Relaxed structures: Fm-3m CsF(100) on R-3c InF3(11-20)

5 cells of CsF(100) on 2 of InF3(11-20), with [001] along [1-10-1]; the film is strained by +2.1% and −3.7% in the plane and +0.7% along its normal. The learned potential PET-MAD placed the film on the substrate, for up to three pairs of terminations. DFT then relaxed up to 6 Å on each side of the interface, with the rest of the substrate held and the rest of the film rigid, and the same atoms of each slab alone.

The interface (35 Cs, 131 F and 32 In atoms), relaxed in r2SCAN+rVV10:
198
Lattice="5.7461 0 0 2.5005 15.1379 0 0 0 56" pbc="T T F"
F 3.531 0.507 6.891
F 4.781 8.075 6.891
F 2.766 3.134 7.008
F 4.016 10.703 7.008
F 3.808 5.659 8.058
F 5.059 13.228 8.058
In 3.325 3.781 8.735
In 4.289 7.566 8.682
In 4.576 11.35 8.735
In 5.54 15.135 8.682
F 3.219 1.873 9.592
F 6.029 6.965 9.623
F 4.469 9.441 9.592
F 7.279 14.534 9.623
F 1.592 4.413 9.659
F 2.842 11.982 9.659
F 4.576 4.265 10.317
F 3.035 7.103 10.269
F 5.826 11.834 10.317
F 4.285 14.672 10.269
F 0.319 1.905 10.516
F 1.57 9.474 10.516
In 0.036 0.006 11.314
In 6.333 3.791 11.343
In 1.286 7.575 11.314
In 7.583 11.36 11.343
F 6.682 5.687 12.107
F 7.933 13.256 12.107
F 3.984 0.559 12.213
F 2.4 3.23 12.207
F 5.234 8.128 12.213
F 3.65 10.799 12.207
F 1.115 0.599 12.969
F 5.269 3.182 12.997
F 2.366 8.168 12.969
F 6.519 10.751 12.997
F 3.811 5.677 13.083
F 5.061 13.246 13.083
In 2.873 0 13.889
In 3.498 3.785 13.889
In 4.123 7.569 13.889
In 4.748 11.353 13.889
F 3.186 1.892 14.694
F 4.436 9.461 14.694
F 1.705 4.384 14.757
F 5.916 6.969 14.757
F 2.956 11.953 14.757
F 7.166 14.538 14.757
F 0.313 1.892 15.624
F 4.579 4.384 15.562
F 3.043 6.969 15.562
F 1.563 9.461 15.624
F 5.829 11.953 15.562
F 4.293 14.538 15.562
In 0 0 16.43
In 0.625 3.785 16.43
In 1.25 7.569 16.43
In 1.875 11.353 16.43
F 0.938 5.677 17.236
F 2.188 13.246 17.236
F 3.953 0.6 17.298
F 2.418 3.185 17.298
F 5.204 8.169 17.298
F 3.668 10.754 17.298
F 1.08 0.6 18.104
F 5.291 3.185 18.104
F 2.33 8.169 18.104
F 6.541 10.754 18.104
F 3.811 5.677 18.166
F 5.061 13.246 18.166
In 2.873 0 18.971
In 3.498 3.785 18.971
In 4.123 7.569 18.971
In 4.748 11.353 18.971
F 3.186 1.892 19.777
F 1.705 4.384 19.839
F 5.916 6.969 19.839
F 4.436 9.461 19.777
F 2.956 11.953 19.839
F 7.166 14.538 19.839
F 4.579 4.384 20.645
F 3.043 6.969 20.645
F 5.829 11.953 20.645
F 4.293 14.538 20.645
F 0.313 1.892 20.707
F 1.563 9.461 20.707
In 0 0 21.513
In 0.625 3.785 21.513
In 1.25 7.569 21.513
In 1.875 11.353 21.513
F 2.414 3.157 22.346
F 0.985 5.661 22.299
F 7.914 13.246 22.302
F 3.666 10.807 22.43
F 3.998 0.589 22.477
F 5.272 8.102 22.547
F 1.126 0.535 23.154
F 5.265 3.234 23.164
F 2.413 8.124 23.159
F 6.582 10.76 23.22
F 3.845 5.659 23.35
F 5.071 13.215 23.386
In 3.463 3.756 24.019
In 4.799 11.3 24.106
In 5.368 15.13 24.125
In 4.116 7.533 24.223
F 2.969 1.929 24.878
F 1.657 4.33 24.873
F 4.399 9.461 24.936
F 3.047 11.919 25.036
F 7.094 14.493 25.032
F 5.857 6.895 25.137
F 5.74 1.84 25.268
F 4.39 4.206 25.844
F 2.887 6.925 25.781
F 4.255 14.682 25.843
F 5.849 11.838 25.866
F 7.284 9.417 26.255
In 6.258 3.508 26.353
In 5.71 0.197 26.615
In 1.943 11.412 26.685
In 6.936 7.38 26.914
F 0.894 5.167 27.434
F 2.234 13.393 27.388
F 4.189 0.941 27.622
F 1.02 1.958 27.59
F 5.188 7.916 27.685
F 2.918 10.84 28.274
F 2.043 7.286 28.737
Cs 4.475 6.618 30.185
Cs 1.645 3.205 30.403
Cs 4.427 0.325 30.522
Cs 7.145 9.639 30.531
Cs 4.127 12.48 30.461
F 4.526 3.659 30.591
F 1.54 0.372 30.664
F 6.985 12.531 30.677
F 4.279 9.401 30.874
F 1.592 3.486 33.423
F 4.392 6.438 33.422
Cs 4.463 3.413 33.485
F 4.179 12.53 33.547
Cs 1.611 0.374 33.56
F 4.482 0.392 33.555
Cs 1.517 6.446 33.596
F 7.167 9.373 33.551
Cs 4.293 9.508 33.625
Cs 7.055 12.487 33.555
F 1.64 0.388 36.538
Cs 4.513 0.388 36.538
Cs 1.565 3.416 36.538
F 4.439 3.416 36.538
F 1.491 6.443 36.538
Cs 4.364 6.443 36.538
F 4.29 9.471 36.538
Cs 7.163 9.471 36.538
Cs 4.215 12.499 36.538
F 7.088 12.499 36.538
Cs 1.64 0.388 39.534
F 4.513 0.388 39.534
F 1.565 3.416 39.534
Cs 4.439 3.416 39.534
Cs 1.491 6.443 39.534
F 4.364 6.443 39.534
Cs 4.29 9.471 39.534
F 7.163 9.471 39.534
F 4.215 12.499 39.534
Cs 7.088 12.499 39.534
F 1.64 0.388 42.53
Cs 4.513 0.388 42.53
Cs 1.565 3.416 42.53
F 4.439 3.416 42.53
F 1.491 6.443 42.53
Cs 4.364 6.443 42.53
F 4.29 9.471 42.53
Cs 7.163 9.471 42.53
Cs 4.215 12.499 42.53
F 7.088 12.499 42.53
Cs 1.647 0.396 45.534
Cs 4.445 3.424 45.534
Cs 1.498 6.451 45.534
Cs 4.296 9.479 45.534
Cs 7.095 12.506 45.534
F 4.516 0.393 45.606
F 1.569 3.42 45.606
F 4.367 6.448 45.606
F 7.166 9.476 45.606
F 4.218 12.503 45.606
F 1.637 0.387 48.446
F 4.435 3.415 48.446
F 1.488 6.442 48.446
F 4.286 9.47 48.446
F 7.085 12.498 48.446
Cs 4.512 0.389 48.566
Cs 1.564 3.416 48.566
Cs 4.363 6.444 48.566
Cs 7.162 9.472 48.566
Cs 4.214 12.499 48.566

The strained slab of Fm-3m CsF(100) alone (35 Cs and 35 F atoms), relaxed in r2SCAN+rVV10:
70
Lattice="5.7461 0 0 2.5005 15.1379 0 0 0 32" pbc="T T F"
Cs 4.181 12.37 6.944
Cs 4.475 0.259 6.978
Cs 1.526 3.28 6.952
Cs 4.33 6.315 6.963
Cs 7.129 9.335 6.967
F 1.6 0.259 7.08
F 4.398 3.289 7.092
F 1.455 6.304 7.086
F 4.255 9.345 7.078
F 7.052 12.368 7.088
F 4.47 0.257 9.946
F 1.524 3.27 9.931
F 4.332 6.323 9.933
F 7.14 9.322 9.939
F 4.182 12.37 9.924
Cs 1.602 0.248 10.014
Cs 4.399 3.287 10.017
Cs 1.465 6.3 10.015
Cs 4.267 9.346 10.014
Cs 7.06 12.358 10.015
F 1.608 0.247 13.028
Cs 4.481 0.247 13.028
Cs 1.534 3.275 13.028
F 4.407 3.275 13.028
F 1.459 6.303 13.028
Cs 4.332 6.303 13.028
F 4.258 9.33 13.028
Cs 7.131 9.33 13.028
Cs 4.183 12.358 13.028
F 7.056 12.358 13.028
Cs 1.608 0.247 16.024
F 4.481 0.247 16.024
F 1.534 3.275 16.024
Cs 4.407 3.275 16.024
Cs 1.459 6.303 16.024
F 4.332 6.303 16.024
Cs 4.258 9.33 16.024
F 7.131 9.33 16.024
F 4.183 12.358 16.024
Cs 7.056 12.358 16.024
F 1.608 0.247 19.02
Cs 4.481 0.247 19.02
Cs 1.534 3.275 19.02
F 4.407 3.275 19.02
F 1.459 6.303 19.02
Cs 4.332 6.303 19.02
F 4.258 9.33 19.02
Cs 7.131 9.33 19.02
Cs 4.183 12.358 19.02
F 7.056 12.358 19.02
Cs 1.615 0.255 22.024
Cs 4.414 3.283 22.024
Cs 1.466 6.31 22.024
Cs 4.265 9.338 22.024
Cs 7.063 12.366 22.024
F 4.484 0.252 22.096
F 1.537 3.28 22.096
F 4.335 6.307 22.096
F 7.134 9.335 22.096
F 4.186 12.362 22.096
F 1.605 0.246 24.936
F 4.404 3.274 24.936
F 1.456 6.301 24.936
F 4.255 9.329 24.936
F 7.053 12.357 24.936
Cs 4.48 0.248 25.056
Cs 1.533 3.275 25.056
Cs 4.331 6.303 25.056
Cs 7.13 9.331 25.056
Cs 4.182 12.358 25.056
